Relaxed surfaces of NbHf15O32 (P1)

Miller indices refer to the conventional cell with roughly a = 8.6 Å, b = 8.5 Å, c = 8.5 Å, alpha = 81.2°, beta = 65.3°, gamma = 114.7°. A slab's termination, or an adsorbate's site, needn't be the most stable one. Unless it was free, the lattice is the bulk crystal's, which may come from another functional.

A (011) slab (30 Hf, 2 Nb and 64 O atoms, net moment 2 μB), relaxed in r2SCAN with the first 40 atoms held:
96
Lattice="8.6437 0 0 1.5549 8.5061 0 0 0 26.7895" pbc="T T F"
Hf 3.997 1.48 11.081
Hf 6.541 3.596 11.086
Hf 9.089 5.722 11.087
Hf 3.002 7.847 11.086
O 7.939 1.953 11.283
O 1.828 4.094 11.256
O 4.397 6.243 11.289
O 6.928 8.336 11.293
O 5.654 2.067 12.273
O 8.208 4.183 12.266
O 2.11 6.31 12.276
O 4.643 8.496 12.31
Hf 7.05 0.43 12.485
Hf 0.983 2.547 12.486
Hf 3.512 4.678 12.466
Hf 6.041 6.827 12.506
O 3.213 2.57 12.716
O 0.613 0.29 12.805
O 5.74 4.582 12.807
O 8.286 6.696 12.817
O 4.953 0.263 13.985
O 7.498 2.395 13.973
O 1.383 4.52 13.98
O 3.96 6.65 13.975
Hf 5.204 2.475 14.316
Hf 7.773 4.612 14.306
Hf 1.669 6.739 14.31
Nb 2.674 0.25 14.395
O 1.367 2.002 14.49
O 3.866 4.151 14.531
O 6.421 6.28 14.54
O 8.98 8.41 14.525
O 3.57 1.847 15.505
O 6.123 4 15.503
O 8.67 6.138 15.511
O 2.579 8.273 15.504
Hf 8.313 1.434 15.721
Hf 2.21 3.533 15.717
Hf 4.767 5.645 15.731
Hf 7.334 7.809 15.715
O 4.401 1.052 6.809
O 9.406 5.284 6.835
O 3.372 7.437 6.791
O 7.091 3.12 6.927
Hf 2.767 0.396 7.734
Hf 1.769 6.79 7.749
Hf 5.324 2.504 7.774
Nb 7.871 4.632 7.79
O 1.449 1.991 7.935
O 4.015 4.087 7.907
O 6.631 6.166 7.9
O 9.094 8.365 7.935
O 3.69 1.883 9.128
O 6.241 4.005 9.129
O 8.801 6.123 9.134
O 2.689 8.26 9.129
Hf 8.463 1.357 9.209
Hf 2.37 3.48 9.199
Hf 4.914 5.583 9.222
O 5.286 7.749 9.217
Hf 7.485 7.723 9.233
O 6.234 1.409 9.319
O 8.772 3.561 9.297
O 2.722 5.664 9.261
O 1.755 1.578 10.723
O 4.334 3.765 10.689
O 6.857 5.837 10.733
O 9.383 7.943 10.726
O 8.568 3.552 16.003
O 2.605 5.809 16.013
O 6.065 1.534 16.054
O 5.052 7.877 16.089
O 6.843 5.553 17.392
O 9.535 7.804 17.385
O 1.845 1.386 17.473
O 4.343 3.468 17.467
Hf 3.081 7.647 17.542
Hf 4.051 1.269 17.593
Hf 6.594 3.37 17.551
O 6.945 8.206 17.65
O 7.934 1.81 17.679
O 1.751 4.06 17.663
O 4.398 6.065 17.684
Hf 9.039 5.662 17.855
O 5.691 1.878 18.856
O 8.156 4.018 18.888
O 2.174 6.246 18.891
O 4.73 8.282 18.855
Hf 7.079 0.318 18.957
Hf 0.906 2.475 19.022
Hf 3.446 4.598 19.023
Hf 6.012 6.639 18.959
O 8.026 6.888 19.463
O 2.542 3.099 19.947
O 8.646 0.959 19.962
O 5.103 5.213 19.964

A (011) slab (30 Hf, 2 Nb and 64 O atoms, net moment 2 μB), relaxed in r2SCAN with the first 40 atoms held:
96
Lattice="8.6437 0 0 1.5549 8.5061 0 0 0 26.8108" pbc="T T F"
Hf 2.725 0.44 11.101
Hf 5.264 2.566 11.105
Hf 1.71 6.809 11.111
Nb 7.824 4.584 11.19
O 1.373 2.108 11.335
O 3.931 4.237 11.32
O 6.517 6.335 11.285
O 9.016 8.485 11.326
O 3.622 1.966 12.305
O 6.174 4.1 12.299
O 8.72 6.18 12.3
O 2.629 8.334 12.298
Hf 8.362 1.472 12.526
Hf 2.286 3.636 12.509
Hf 4.82 5.767 12.516
Hf 7.36 7.867 12.512
O 6.103 1.6 12.836
O 8.655 3.72 12.838
O 2.573 5.857 12.835
O 5.123 7.967 12.824
O 1.751 1.558 14.014
O 4.333 3.751 13.973
O 6.854 5.835 14.015
O 9.395 7.948 14
Hf 3.997 1.48 14.349
Hf 6.541 3.596 14.354
Hf 9.089 5.722 14.355
Hf 3.002 7.847 14.354
O 1.828 4.094 14.524
O 7.939 1.953 14.55
O 4.397 6.243 14.556
O 6.928 8.336 14.561
O 5.654 2.067 15.54
O 8.208 4.183 15.534
O 2.11 6.31 15.543
O 4.643 8.496 15.577
Hf 3.512 4.678 15.734
Hf 7.05 0.43 15.753
Hf 0.983 2.547 15.753
Hf 6.041 6.827 15.773
O 2.376 0.927 6.833
O 7.473 5.188 6.861
O 4.573 3.483 7.334
O 9.698 7.735 7.291
O 5.277 0.018 7.847
Hf 3.033 7.995 7.85
Hf 3.946 1.582 7.852
O 7.913 2.194 7.899
Hf 6.552 3.758 7.877
Hf 9.054 5.835 7.866
O 4.351 6.387 7.917
O 1.727 4.206 7.952
Hf 7.07 0.502 8.87
Hf 3.517 4.759 8.982
O 3.08 0.083 9.124
O 5.717 2.107 9.171
O 8.146 4.406 9.191
O 2.147 6.369 9.166
Hf 0.838 2.787 9.334
Hf 5.975 7.013 9.306
O 8.134 6.977 9.3
O 0.601 0.591 9.379
O 3.061 2.614 9.431
O 5.663 4.818 9.407
O 4.881 0.308 10.795
O 7.608 2.555 10.78
O 1.379 4.563 10.811
O 4.06 6.804 10.781
O 0.583 0.278 16.086
O 3.226 2.526 16.052
O 5.646 4.543 16.059
O 8.335 6.791 16.063
O 7.317 2.514 17.426
O 1.348 4.742 17.413
O 4.767 0.42 17.532
O 3.884 6.891 17.52
Nb 2.589 0.544 17.617
Hf 5.118 2.679 17.568
Hf 1.6 6.948 17.559
O 7.356 0.018 17.721
O 1.298 2.11 17.691
O 3.813 4.282 17.709
O 6.471 6.275 17.712
Hf 7.812 4.653 17.879
O 3.47 2.038 18.851
O 6.025 4.067 18.914
O 8.718 6.301 18.912
O 2.533 8.459 18.859
Hf 8.214 1.5 18.994
Hf 2.197 3.7 18.986
Hf 4.781 5.733 19.078
Hf 7.308 7.83 19.084
O 8.828 3.437 19.485
O 6.673 0.843 20.017
O 3.117 5.107 20.002
O 5.802 7.071 20.105

A (102) slab (45 Hf, 3 Nb and 96 O atoms, net moment 3 μB), relaxed in r2SCAN with the first 56 atoms held:
144
Lattice="8.4988 0 0 0.1378 13.2795 0 0 0 27.1516" pbc="T T F"
O 6.46 0.914 11.218
O 6.485 4.23 11.215
O 6.531 7.547 11.21
O 6.625 10.847 11.198
O 4.715 2.567 11.717
O 4.806 9.213 11.747
O 4.845 12.497 11.734
O 4.755 5.884 11.751
Hf 8.406 0.957 12.071
Hf 8.433 4.269 12.073
Hf 8.478 7.611 12.076
Nb 8.516 10.978 12.195
O 1.221 2.589 12.399
O 1.244 5.915 12.402
O 1.267 9.255 12.417
O 1.323 12.542 12.392
O 3.066 0.88 12.782
O 3.113 4.268 12.832
O 3.144 7.585 12.814
O 3.194 10.889 12.82
Hf 5.21 0.895 12.98
O 7.186 2.611 13.015
Hf 5.249 4.202 13.006
O 7.207 5.914 13.02
Hf 5.299 7.536 12.987
O 7.246 9.234 13.034
Hf 5.364 10.856 12.983
O 7.276 12.547 13.023
O 0.396 0.927 14.167
O 4.492 2.483 14.23
Hf 2.38 2.601 14.19
O 0.409 4.243 14.174
Hf 2.413 5.929 14.2
O 0.46 7.553 14.171
Hf 2.451 9.252 14.197
O 0.497 10.889 14.174
Hf 2.484 12.571 14.197
O 4.617 12.532 14.345
O 4.54 5.939 14.353
O 4.586 9.224 14.357
O 6.375 0.949 14.8
O 6.345 4.245 14.811
O 6.436 7.573 14.8
O 6.484 10.902 14.807
Hf 7.675 2.603 15.122
Hf 7.721 5.898 15.113
Hf 7.742 9.209 15.119
Hf 7.778 12.566 15.143
O 2.875 0.946 15.427
O 2.968 4.247 15.415
O 2.941 7.593 15.435
O 2.967 10.91 15.431
O 1.196 9.246 15.933
O 1.15 2.613 15.964
O 1.189 5.897 15.951
O 1.236 12.563 15.967
O 4.015 9.175 6.697
O 4.06 12.52 6.693
O 3.915 2.69 6.752
O 3.936 5.733 6.752
O 1.414 0.901 7.731
Hf 3.63 0.864 7.742
O 1.508 4.214 7.737
O 1.475 7.515 7.733
O 1.546 10.873 7.724
Hf 3.74 10.852 7.717
Nb 3.658 4.215 7.762
Hf 3.694 7.561 7.755
O 7.387 2.578 8.181
O 7.435 5.779 8.2
O 7.474 9.173 8.157
O 7.542 12.513 8.216
Hf 0.75 2.554 8.677
Hf 0.798 5.873 8.705
Hf 0.837 9.206 8.665
Hf 0.908 12.514 8.732
O 5.219 0.91 9.01
O 5.17 4.216 8.996
O 5.291 7.524 9.004
O 5.299 10.858 9.048
O 3.024 2.565 9.118
O 3.067 5.866 9.129
O 3.121 9.13 9.092
O 3.184 12.598 9.094
Hf 6.261 2.554 9.843
Hf 6.367 9.204 9.823
Hf 6.388 12.509 9.84
Hf 6.304 5.89 9.854
O 1.927 10.895 10.399
O 1.651 0.909 10.499
O 8.233 2.569 10.496
O 1.689 4.242 10.515
O 8.271 5.925 10.508
O 1.754 7.56 10.529
O 8.351 9.224 10.469
O 8.36 12.497 10.543
Hf 2.776 2.564 11.11
Hf 2.818 5.895 11.136
Hf 2.861 9.225 11.119
Hf 2.92 12.524 11.118
Hf 4.811 1.078 16.123
Nb 4.814 4.321 16.1
Hf 4.87 7.491 16.121
Hf 4.923 10.917 16.115
O 7.951 4.253 16.617
O 5.975 9.206 16.638
O 5.998 12.614 16.625
O 7.879 0.922 16.681
O 6.057 2.648 16.727
O 6.133 5.91 16.749
O 7.965 7.602 16.661
O 7.946 10.909 16.718
Hf 1.354 0.952 17.389
Hf 1.387 4.265 17.409
Hf 1.427 7.585 17.374
Hf 1.453 10.908 17.378
O 4.591 0.977 18.09
O 4.576 4.285 18.092
O 4.652 7.566 18.089
O 2.515 9.255 18.102
O 4.744 10.916 18.089
O 2.545 12.559 18.121
O 2.393 2.597 18.184
O 2.419 5.936 18.181
Hf 6.823 4.264 18.402
Hf 6.851 0.97 18.521
Hf 6.918 7.536 18.497
Hf 6.986 10.887 18.58
O 0.22 0.948 19.013
O 0.189 4.284 18.968
O 0.285 7.62 18.995
O 0.361 10.911 19.035
Hf 3.984 2.619 19.51
O 6.192 2.625 19.462
Hf 4.014 5.927 19.51
O 6.225 5.904 19.469
Hf 4.067 9.244 19.483
O 6.282 9.212 19.46
Hf 4.103 12.575 19.487
O 6.326 12.576 19.462
O 3.678 0.947 20.506
O 3.692 4.276 20.525
O 3.732 7.609 20.505
O 3.787 10.914 20.487

A (1-20) slab (45 Hf, 3 Nb and 96 O atoms, net moment 3 μB), relaxed in r2SCAN with the first 48 atoms held:
144
Lattice="8.537 0 0 -0.1441 13.2795 0 0 0 27.1622" pbc="T T F"
O 0.765 0.834 11.722
O 0.741 4.118 11.715
O 0.706 7.448 11.698
O 0.635 10.765 11.698
Hf 2.027 5.804 12.027
Hf 2.007 9.139 12.009
Hf 1.945 12.445 12.009
Hf 2.063 2.485 12.058
O 5.805 0.778 12.326
O 5.767 4.103 12.339
O 5.724 7.43 12.338
O 5.71 10.717 12.313
O 3.96 9.106 12.812
O 4.039 2.448 12.881
O 3.994 5.777 12.869
O 3.923 12.401 12.877
Hf 7.762 0.773 13.202
Hf 7.717 4.101 13.206
Hf 7.688 7.41 13.205
Hf 7.652 10.729 13.207
O 0.463 5.764 13.52
O 0.429 9.081 13.508
O 0.398 12.397 13.516
O 0.496 2.463 13.58
O 2.415 0.777 13.923
O 2.391 4.091 13.926
O 2.34 7.411 13.923
O 2.302 10.713 13.937
Hf 4.587 0.777 14.091
O 6.504 2.413 14.124
Hf 4.527 4.134 14.093
O 6.416 5.8 14.12
Hf 4.487 7.444 14.108
O 6.422 9.071 14.137
Hf 4.459 10.74 14.094
O 6.378 12.375 14.123
O 8.243 0.746 15.28
Nb 1.775 2.326 15.293
O 8.082 4.201 15.287
Hf 1.621 5.693 15.308
O 8.164 7.432 15.29
Hf 1.58 9.034 15.299
O 8.14 10.741 15.292
Hf 1.543 12.346 15.306
O 3.728 9.078 15.442
O 3.803 2.433 15.461
O 3.764 5.768 15.459
O 3.689 12.394 15.464
O 5.957 0.82 6.796
O 5.758 4.14 6.762
O 5.903 7.465 6.819
O 5.7 10.774 6.765
Hf 5.802 2.486 7.79
Hf 5.773 5.792 7.796
Hf 5.714 9.134 7.813
Hf 5.685 12.431 7.791
O 1.244 10.787 8.049
O 1.303 4.121 8.075
O 3.69 8.99 8.214
O 0.841 0.824 8.333
O 3.799 2.346 8.304
O 3.774 5.897 8.325
O 0.778 7.45 8.342
O 3.677 12.544 8.301
O 7.542 2.581 8.77
O 7.515 5.654 8.779
O 7.466 9.223 8.785
O 7.436 12.315 8.76
Hf 2.595 0.799 9.009
Hf 2.989 4.111 9.029
Hf 2.542 7.446 9.003
Hf 2.936 10.739 9.012
Hf -0.001 10.791 9.538
Hf 0.064 4.121 9.587
O 5.385 4.095 9.6
O 5.285 10.795 9.57
O 5.83 0.788 9.673
O 5.77 7.393 9.691
Hf 8.057 0.812 9.842
Hf 7.988 7.433 9.835
O 1.695 2.562 10.026
O 1.66 5.69 10.014
O 1.637 9.219 9.998
O 1.55 12.351 10.008
O 3.416 0.805 10.984
O 3.361 7.477 10.97
O 3.392 4.145 11.094
O 3.291 10.825 11.086
Hf 5.209 12.373 11.142
Hf 5.317 2.438 11.153
Hf 5.281 5.748 11.153
Nb 5.265 9.049 11.184
O 7.356 2.407 11.333
O 7.246 9.009 11.319
O 7.247 12.488 11.332
O 7.32 5.843 11.352
O 5.612 10.733 15.91
O 5.668 0.775 15.983
O 5.612 4.082 15.965
O 5.571 7.422 16.004
Hf 7.027 2.47 16.235
Hf 6.938 12.458 16.247
Hf 6.956 5.753 16.265
Hf 6.958 9.008 16.297
O 2.161 4.024 16.416
O 2.196 0.761 16.484
O 2.119 7.372 16.481
O 2.185 10.699 16.769
O 0.459 2.422 16.946
O 0.434 5.719 17.012
O 0.394 9.067 17.042
O 0.392 12.399 17.015
Hf 4.156 10.71 17.25
Hf 4.018 4.017 17.378
Hf 4.016 0.824 17.481
Hf 3.929 7.217 17.491
O 7.282 7.324 17.936
O 7.213 10.846 17.877
O 7.377 0.689 17.971
O 5.331 2.421 18.006
O 7.377 4.051 17.975
O 5.284 5.657 18.002
O 5.128 9.076 17.983
O 5.084 12.36 17.995
Hf 1.024 0.801 18.336
O 2.809 2.504 18.307
Hf 0.995 4.07 18.253
O 2.792 5.475 18.296
Hf 0.918 7.362 18.311
Hf 0.67 10.783 18.311
O 2.623 12.976 18.624
O 2.707 8.271 18.703
O 0.327 2.426 19.518
Hf 6.809 2.439 19.522
O 0.294 5.742 19.537
Hf 6.786 5.711 19.501
Nb 6.644 9.029 19.456
O 0.067 9.134 19.521
Hf 6.618 12.423 19.51
O 0.117 12.348 19.567
O 6.105 10.666 20.32
O 6.185 7.405 20.369
O 6.281 0.777 20.457
O 6.324 4.072 20.48

A (100) slab (30 Hf, 2 Nb and 64 O atoms, net moment 2 μB), relaxed in r2SCAN with the first 48 atoms held:
96
Lattice="8.537 0 0 -1.3181 8.396 0 0 0 26.6978" pbc="T T F"
O 0.805 0.347 10.84
O 1.022 2.948 10.847
Hf 6.37 3.666 10.84
O 1.926 5.789 10.834
Hf 1.445 7.867 10.843
O 4.302 0.952 10.891
O 6.846 1.582 10.881
Hf 3.169 2.764 10.883
O 4.406 4.534 10.853
O -0.613 5.174 10.865
Hf 6.806 6.979 10.855
O 4.635 7.146 10.854
Nb 3.994 5.79 12.414
Hf 5.601 0.631 12.544
O 2.41 1.445 12.528
Hf 0.262 1.587 12.483
O 5.104 2.749 12.509
O 7.648 3.378 12.513
O 2.642 4.075 12.533
O 6.023 5.624 12.523
O 0.186 6.96 12.491
O 2.715 7.504 12.536
O 6.259 8.203 12.515
Hf 0.689 4.878 12.558
O 0.983 2.963 14.149
O 4.392 4.588 14.139
O 0.768 0.364 14.165
O 4.279 0.988 14.175
O 6.822 1.609 14.189
Hf 3.14 2.807 14.178
Hf 6.334 3.694 14.159
O -0.683 5.203 14.182
Hf 6.746 7.006 14.211
O 4.61 7.173 14.167
Hf 1.399 7.893 14.171
O 1.765 5.812 14.289
O 2.371 1.451 15.844
Hf 0.225 1.609 15.795
O 5.06 2.792 15.813
O 7.617 3.4 15.83
O 2.605 4.039 15.829
Hf 3.84 5.805 15.781
O 2.682 7.594 15.837
O 6.213 8.245 15.844
Hf 5.564 0.691 15.864
Hf 0.627 4.907 15.865
O 5.983 5.654 15.858
O 0.099 6.994 15.878
O 3.622 0.889 6.841
O 7.225 5.067 6.839
O -0.528 8.098 6.931
O 4.372 3.965 7.021
Hf 3.018 2.614 7.622
Hf 6.229 3.55 7.643
Hf 6.65 6.805 7.611
Hf 1.308 7.746 7.621
O 1.025 2.93 7.716
O 4.649 7.126 7.704
O 6.859 1.601 7.758
O 1.943 5.794 7.751
O 2.325 1.174 9.114
Hf 0.193 1.612 9.106
O 5.935 5.37 9.125
Hf 3.797 5.792 9.057
O 0.016 6.792 9.147
Hf 5.703 0.571 9.194
O 4.956 2.587 9.188
O 7.648 3.443 9.205
O 2.736 3.951 9.227
Hf 0.778 4.772 9.199
O 2.729 7.643 9.192
O 6.349 8.163 9.212
O 6.781 1.731 17.353
O 0.632 0.506 17.516
O 4.278 0.925 17.489
Hf 3.237 2.773 17.524
Hf 6.214 3.817 17.481
O 4.257 4.638 17.469
O -0.648 5.113 17.524
O 4.689 7.412 17.541
Hf 1.279 8.042 17.519
O 2.045 6.002 17.566
Hf 6.828 6.988 17.585
O 1.175 3.278 17.694
O 2.429 1.423 18.915
O 5.076 2.826 18.936
O 0.123 7.011 18.936
Hf 5.732 0.904 19.017
O 5.979 5.689 18.98
Hf 0.823 5.082 19.088
Hf 3.986 6.029 19.074
Nb 0.495 1.823 19.218
O 7.624 0.61 19.68
O -0.112 3.468 19.925
O 2.606 4.847 19.887
O 3.484 7.771 19.867
